Relaxed structures from a DFT study of AlBr3 adsorbed on bare Cu(111)

They can include metastable forms and reference structures, such as a clean host or a free molecule. Learned potentials proposed many of the starting structures, and made any amorphous part.

A slab (AlBr3Cu64), relaxed in r2SCAN+rVV10 with the first 32 atoms held:
68
Lattice="10.07 0 0 -5.035 8.7209 0 0 0 27" pbc="T T F"
Cu 0 1.454 5
Cu 2.518 1.454 5
Cu 5.035 1.454 5
Cu 7.553 1.454 5
Cu -1.259 3.634 5
Cu 1.259 3.634 5
Cu 3.776 3.634 5
Cu 6.294 3.634 5
Cu -2.518 5.814 5
Cu 0 5.814 5
Cu 2.518 5.814 5
Cu 5.035 5.814 5
Cu -3.776 7.994 5
Cu -1.259 7.994 5
Cu 1.259 7.994 5
Cu 3.776 7.994 5
Cu 1.259 0.727 7.056
Cu 3.776 0.727 7.056
Cu 6.294 0.727 7.056
Cu 8.811 0.727 7.056
Cu 0 2.907 7.056
Cu 2.518 2.907 7.056
Cu 5.035 2.907 7.056
Cu 7.553 2.907 7.056
Cu -1.259 5.087 7.056
Cu 1.259 5.087 7.056
Cu 3.776 5.087 7.056
Cu 6.294 5.087 7.056
Cu -2.518 7.267 7.056
Cu 0 7.267 7.056
Cu 2.518 7.267 7.056
Cu 5.035 7.267 7.056
Cu 2.485 0.014 9.098
Cu 5.001 0.023 9.094
Cu 7.518 0.028 9.108
Cu 10.033 0.027 9.108
Cu 1.219 2.198 9.107
Cu 3.747 2.204 9.107
Cu 6.269 2.196 9.118
Cu 8.777 2.2 9.11
Cu -0.032 4.383 9.091
Cu 2.494 4.38 9.104
Cu 4.994 4.38 9.09
Cu 7.512 4.373 9.073
Cu -1.291 6.562 9.096
Cu 1.218 6.559 9.095
Cu 3.741 6.559 9.092
Cu 6.267 6.552 9.1
Cu 2.472 1.468 11.127
Cu 4.98 1.453 11.126
Cu -1.299 3.696 11.108
Cu 1.22 3.668 11.115
Cu 6.235 3.679 11.097
Cu -0.039 5.846 11.145
Cu 2.466 5.847 11.123
Cu 4.984 5.87 11.118
Cu -3.811 8.011 11.129
Cu -1.303 8.017 11.128
Cu 1.205 8.01 11.126
Cu 3.732 8.004 11.118
Cu 7.514 1.448 11.171
Cu -0.025 1.474 11.153
Cu 3.717 3.66 11.156
Cu -2.55 5.834 11.151
Al 7.482 4.314 13.192
Br 8.576 2.113 13.53
Br 5.153 3.561 13.547
Br -2.015 5.706 14.878

A slab (AlBr3Cu64), relaxed in r2SCAN+rVV10 with the first 32 atoms held:
68
Lattice="10.07 0 0 -5.035 8.7209 0 0 0 27" pbc="T T F"
Cu 0 1.454 5
Cu 2.518 1.454 5
Cu 5.035 1.454 5
Cu 7.553 1.454 5
Cu -1.259 3.634 5
Cu 1.259 3.634 5
Cu 3.776 3.634 5
Cu 6.294 3.634 5
Cu -2.518 5.814 5
Cu 0 5.814 5
Cu 2.518 5.814 5
Cu 5.035 5.814 5
Cu -3.776 7.994 5
Cu -1.259 7.994 5
Cu 1.259 7.994 5
Cu 3.776 7.994 5
Cu 1.259 0.727 7.056
Cu 3.776 0.727 7.056
Cu 6.294 0.727 7.056
Cu 8.811 0.727 7.056
Cu 0 2.907 7.056
Cu 2.518 2.907 7.056
Cu 5.035 2.907 7.056
Cu 7.553 2.907 7.056
Cu -1.259 5.087 7.056
Cu 1.259 5.087 7.056
Cu 3.776 5.087 7.056
Cu 6.294 5.087 7.056
Cu -2.518 7.267 7.056
Cu 0 7.267 7.056
Cu 2.518 7.267 7.056
Cu 5.035 7.267 7.056
Cu 2.481 0.012 9.086
Cu 5.001 0.022 9.099
Cu 7.522 0.021 9.096
Cu 10.035 0.016 9.094
Cu 1.223 2.202 9.056
Cu 3.74 2.208 9.116
Cu 6.258 2.199 9.098
Cu 8.787 2.21 9.119
Cu -0.044 4.386 9.092
Cu 2.497 4.376 9.111
Cu 4.987 4.374 9.118
Cu 7.525 4.375 9.11
Cu -1.287 6.553 9.108
Cu 1.219 6.554 9.108
Cu 3.744 6.561 9.087
Cu 6.257 6.565 9.094
Cu -0.025 1.459 11.134
Cu 2.442 1.458 11.098
Cu 5.003 1.465 11.123
Cu 7.515 1.472 11.126
Cu 1.21 3.646 11.056
Cu 6.252 3.656 11.121
Cu -2.579 5.851 11.114
Cu 2.49 5.864 11.105
Cu 4.993 5.854 11.122
Cu -1.305 8.025 11.124
Cu 1.22 8.026 11.132
Cu 3.734 8.021 11.127
Cu -1.326 3.656 11.179
Cu 3.745 3.662 11.231
Cu -0.038 5.854 11.16
Cu -3.82 8.011 11.152
Al 1.29 2.299 13.193
Br -0.07 4.401 13.464
Br 3.479 3.156 13.74
Br 0.529 0.862 14.772

A slab (AlBr3Cu64), relaxed in r2SCAN+rVV10 with the first 32 atoms held:
68
Lattice="10.07 0 0 -5.035 8.7209 0 0 0 27" pbc="T T F"
Cu 0 1.454 5
Cu 2.518 1.454 5
Cu 5.035 1.454 5
Cu 7.553 1.454 5
Cu -1.259 3.634 5
Cu 1.259 3.634 5
Cu 3.776 3.634 5
Cu 6.294 3.634 5
Cu -2.518 5.814 5
Cu 0 5.814 5
Cu 2.518 5.814 5
Cu 5.035 5.814 5
Cu -3.776 7.994 5
Cu -1.259 7.994 5
Cu 1.259 7.994 5
Cu 3.776 7.994 5
Cu 1.259 0.727 7.056
Cu 3.776 0.727 7.056
Cu 6.294 0.727 7.056
Cu 8.811 0.727 7.056
Cu 0 2.907 7.056
Cu 2.518 2.907 7.056
Cu 5.035 2.907 7.056
Cu 7.553 2.907 7.056
Cu -1.259 5.087 7.056
Cu 1.259 5.087 7.056
Cu 3.776 5.087 7.056
Cu 6.294 5.087 7.056
Cu -2.518 7.267 7.056
Cu 0 7.267 7.056
Cu 2.518 7.267 7.056
Cu 5.035 7.267 7.056
Cu 2.484 0.017 9.093
Cu 5.008 0.014 9.11
Cu 7.509 0.015 9.109
Cu 10.033 0.025 9.092
Cu 1.223 2.197 9.089
Cu 3.742 2.208 9.111
Cu 6.267 2.202 9.099
Cu 8.776 2.204 9.102
Cu -0.031 4.388 9.079
Cu 2.486 4.377 9.1
Cu 4.991 4.377 9.117
Cu 7.529 4.374 9.103
Cu -1.293 6.562 9.091
Cu 1.226 6.562 9.105
Cu 3.745 6.563 9.096
Cu 6.262 6.56 9.09
Cu -0.05 1.467 11.133
Cu 2.468 1.461 11.11
Cu 5.001 1.486 11.124
Cu 7.512 1.484 11.131
Cu 1.196 3.64 11.099
Cu 6.262 3.658 11.131
Cu -2.585 5.837 11.122
Cu -0.067 5.839 11.108
Cu 5.003 5.849 11.123
Cu 2.508 5.853 11.103
Cu -3.828 8.02 11.126
Cu -1.322 8.033 11.122
Cu 3.738 8.028 11.127
Cu -1.286 3.664 11.18
Cu 3.739 3.656 11.182
Cu 1.225 8.032 11.171
Al 0.149 4.495 13.197
Br 0.195 6.94 13.543
Br 2.512 3.998 13.601
Br -1.146 3.546 14.792

A slab (AlBr3Cu64), relaxed in rev-vdW-DF2 with the first 32 atoms held:
68
Lattice="10.204 0 0 -5.102 8.8369 0 0 0 27.3591" pbc="T T F"
Cu 0 1.473 5.066
Cu 2.551 1.473 5.066
Cu 5.102 1.473 5.066
Cu 7.653 1.473 5.066
Cu -1.276 3.682 5.066
Cu 1.276 3.682 5.066
Cu 3.826 3.682 5.066
Cu 6.378 3.682 5.066
Cu -2.551 5.891 5.066
Cu 0 5.891 5.066
Cu 2.551 5.891 5.066
Cu 5.102 5.891 5.066
Cu -3.826 8.1 5.066
Cu -1.276 8.1 5.066
Cu 1.276 8.1 5.066
Cu 3.826 8.1 5.066
Cu 1.276 0.737 7.15
Cu 3.826 0.737 7.15
Cu 6.378 0.737 7.15
Cu 8.928 0.737 7.15
Cu 0 2.946 7.15
Cu 2.551 2.946 7.15
Cu 5.102 2.946 7.15
Cu 7.653 2.946 7.15
Cu -1.276 5.155 7.15
Cu 1.276 5.155 7.15
Cu 3.826 5.155 7.15
Cu 6.378 5.155 7.15
Cu -2.551 7.364 7.15
Cu 0 7.364 7.15
Cu 2.552 7.364 7.15
Cu 5.102 7.364 7.15
Cu 2.521 0.017 9.214
Cu 5.071 0.019 9.217
Cu 7.615 0.034 9.233
Cu 10.169 0.012 9.207
Cu 1.241 2.24 9.232
Cu 3.797 2.227 9.217
Cu 6.345 2.218 9.2
Cu 8.902 2.217 9.187
Cu -0.026 4.443 9.213
Cu 2.51 4.441 9.226
Cu 5.077 4.439 9.219
Cu 7.619 4.455 9.198
Cu 1.236 6.645 9.221
Cu 3.797 6.648 9.218
Cu 6.345 6.644 9.227
Cu -1.31 6.638 9.251
Cu -1.318 3.678 11.184
Cu -0.044 1.474 11.258
Cu 2.517 1.492 11.28
Cu 5.057 1.494 11.281
Cu 7.608 1.52 11.347
Cu 1.251 3.698 11.311
Cu 3.787 3.699 11.267
Cu 6.333 3.674 11.255
Cu -2.61 5.936 11.313
Cu -0.029 5.935 11.308
Cu 2.517 5.931 11.267
Cu 5.04 5.918 11.291
Cu -3.87 8.147 11.261
Cu -1.315 8.138 11.282
Cu 1.235 8.138 11.278
Cu 3.778 8.136 11.279
Al 7.787 3.417 13.35
Br -0.061 4.335 13.63
Br 6.619 5.503 13.827
Br 7.463 1.853 14.975

A slab (AlBr3Cu64), relaxed in vdW-DF2 with the first 32 atoms held:
68
Lattice="10.6168 0 0 -5.3084 9.1944 0 0 0 28.4661" pbc="T T F"
Cu 0 1.533 5.271
Cu 2.655 1.533 5.271
Cu 5.308 1.533 5.271
Cu 7.963 1.533 5.271
Cu -1.327 3.831 5.271
Cu 1.327 3.831 5.271
Cu 3.981 3.831 5.271
Cu 6.636 3.831 5.271
Cu -2.655 6.13 5.271
Cu 0 6.13 5.271
Cu 2.655 6.13 5.271
Cu 5.308 6.13 5.271
Cu -3.981 8.428 5.271
Cu -1.327 8.428 5.271
Cu 1.327 8.428 5.271
Cu 3.981 8.428 5.271
Cu 1.327 0.766 7.439
Cu 3.981 0.766 7.439
Cu 6.636 0.766 7.439
Cu 9.289 0.766 7.439
Cu 0 3.065 7.439
Cu 2.655 3.065 7.439
Cu 5.308 3.065 7.439
Cu 7.963 3.065 7.439
Cu -1.327 5.363 7.439
Cu 1.327 5.363 7.439
Cu 3.981 5.363 7.439
Cu 6.636 5.363 7.439
Cu -2.655 7.662 7.439
Cu 0 7.662 7.439
Cu 2.655 7.662 7.439
Cu 5.308 7.662 7.439
Cu 7.938 4.611 9.532
Cu 2.632 0.013 9.58
Cu 5.287 0.013 9.578
Cu 7.935 0.028 9.604
Cu 10.588 0.012 9.579
Cu 1.304 2.312 9.58
Cu 3.959 2.312 9.58
Cu 6.617 2.306 9.6
Cu 9.254 2.305 9.596
Cu -0.023 4.625 9.596
Cu 2.63 4.616 9.58
Cu 5.285 4.619 9.593
Cu -1.343 6.908 9.6
Cu 1.289 6.906 9.604
Cu 3.962 6.907 9.597
Cu 6.605 6.906 9.593
Cu -0.013 1.546 11.716
Cu 2.628 1.548 11.744
Cu 5.269 1.546 11.722
Cu 1.309 3.835 11.716
Cu 3.955 3.837 11.717
Cu -1.382 3.863 11.684
Cu 6.625 3.863 11.7
Cu -2.686 6.123 11.7
Cu 2.629 6.142 11.732
Cu -3.999 8.448 11.716
Cu 1.292 8.448 11.734
Cu 3.958 8.445 11.732
Cu -1.358 8.456 11.722
Cu 7.937 1.524 11.822
Cu -0.005 6.157 11.822
Cu 5.26 6.158 11.8
Al -2.633 4.586 13.958
Br 7.996 2.307 14.719
Br -0.647 5.704 14.719
Br 6.055 5.707 14.804

The free adsorbate (AlBr3), relaxed in rev-vdW-DF2:
4
AlBr3
Al 0 0 0
Br -2.129 -0.692 -0.039
Br 1.159 -0.052 1.914
Br 0.97 0.744 -1.876

The free adsorbate (AlBr3), relaxed in vdW-DF2:
4
AlBr3
Al 0 0 0
Br -2.153 -0.7 -0.04
Br 1.172 -0.052 1.936
Br 0.981 0.752 -1.897
